Relaxed surfaces of Mg8ZnN6 (C222)

Miller indices refer to the conventional cell with roughly a = 5.0 Å, b = 14.9 Å, c = 5.0 Å. A slab's termination, or an adsorbate's site, needn't be the most stable one. Unless it was free, the lattice is the bulk crystal's, which may come from another functional.

A (131) slab (32 Mg, 24 N and 4 Zn atoms), relaxed in r2SCAN with the first 25 atoms held:
60
Lattice="7.2048 0 0 -1.7485 9.004 0 0 0 25.6738" pbc="T T F"
Mg 1.854 4.731 10.909
Mg 0.035 2.162 11.234
Mg 3.638 2.162 11.234
Mg 3.673 8.597 11.558
N 5.443 3.155 11.895
N 3.531 6.199 11.854
N 0.084 0.13 11.957
N 3.553 0.126 11.962
N 1.832 3.074 12.002
N 0.177 6.048 12.054
Mg 5.456 6.752 12.426
Mg 1.854 6.982 12.598
Zn 1.819 1.081 12.674
Mg 0.035 4.184 12.751
Mg 3.638 4.413 12.923
Mg 5.421 2.569 13.791
Mg 0 0 14.115
Mg 3.602 0 14.115
Mg 0.035 6.435 14.44
N -0.107 4.037 14.735
N 1.805 0.993 14.777
N 1.903 6.973 14.838
N 5.372 6.968 14.844
N 5.399 0.913 14.883
N 3.744 3.886 14.936
Mg 5.471 7.279 8.071
Mg 1.8 1.315 8.298
Mg 3.506 3.912 8.502
Mg 0.142 4.007 8.524
Mg 5.501 1.312 8.576
N -0.047 8.235 8.812
N 5.408 5.297 8.87
N 3.618 1.937 9.002
N 1.845 5.17 9.005
N 0.088 2.057 9.085
N 3.86 8.331 9.261
Mg 1.76 8.856 9.644
Mg 3.497 6.396 9.687
Mg 0.204 6.478 9.83
Mg -1.471 8.996 9.974
Zn 5.409 4.495 10.592
Zn 3.647 7.555 15.371
Mg 1.993 4.808 15.495
Mg 5.347 4.859 15.631
Mg 3.399 2.097 15.745
Mg 0.284 2.229 15.686
Mg 1.717 7.275 17.011
Mg 5.574 7.296 17.044
Mg 5.439 0.678 17.315
N 3.644 7.703 17.399
N 1.835 5.121 17.604
N 0.064 1.966 17.736
N 5.454 5.113 17.727
N 3.58 1.952 17.798
N 0.053 7.668 17.943
Mg 1.806 0.611 17.993
Mg 5.454 3.148 18.128
Mg 1.812 3.2 18.106
Zn 0.049 5.65 18.119
Mg 3.636 5.819 18.175

A (041) slab (32 Mg, 24 N and 4 Zn atoms), relaxed in r2SCAN with the first 21 atoms held:
60
Lattice="5.1194 0 0 -2.5597 12.4371 0 0 0 25.7334" pbc="T T F"
Mg 0 5.763 11
Mg 0 8.907 10.952
N -1.28 7.396 11.195
N 3.79 3.826 11.615
Mg 2.56 2.067 11.827
N 3.79 0.307 12.038
N 1.28 9.174 12.458
Mg 2.56 7.664 12.702
Mg 2.56 10.807 12.654
N 1.33 5.82 13.032
Mg 0 7.277 13.246
Mg 0 0.989 13.343
Mg 0 4.133 13.295
Zn 2.56 4.133 13.295
N 1.33 2.446 13.557
Mg 2.56 0.602 13.888
Mg 0 9.896 13.936
N -1.28 11.529 14.131
N -1.33 7.959 14.551
Mg 2.56 6.2 14.763
N 3.79 4.44 14.974
Mg 2.396 8.318 7.334
N -1.255 9.64 7.442
Mg 2.312 4.784 7.631
N 3.376 6.547 7.744
Mg -0.393 5.105 8.064
Zn -0.379 7.941 8.098
N 3.636 3.421 8.364
Mg -2.269 11.067 8.359
Mg 0.231 10.415 8.522
Mg 2.886 1.501 8.577
N 1.245 12.136 8.89
N 1.215 8.578 9.106
N 1.094 5.1 9.381
Mg 2.421 6.722 9.627
Mg -0.075 3.151 9.953
N 1.475 1.837 10.083
Mg 2.484 3.815 10.058
Mg 0.072 0.313 10.417
N -1.391 10.783 10.436
Mg 2.552 9.185 10.516
Zn 0.106 11.939 10.739
N 3.714 0.831 15.493
Mg -0.433 2.606 15.652
N 1.191 9.967 15.673
Mg 2.527 11.722 15.768
Zn 2.696 8.818 15.931
Mg 0.028 11.49 16.091
Mg 0.169 8.197 16.395
Mg -0.107 5.277 16.464
N 1.479 6.506 16.457
Mg 2.45 4.437 16.789
Mg 1.97 1.445 16.974
N 0.939 3.162 17.054
N -1.338 12.08 17.371
N -1.397 8.581 17.654
Mg 2.839 6.845 18.007
N 3.775 5.082 18.155
Mg -1.557 10.396 18.263
Mg -0.076 3.728 18.63
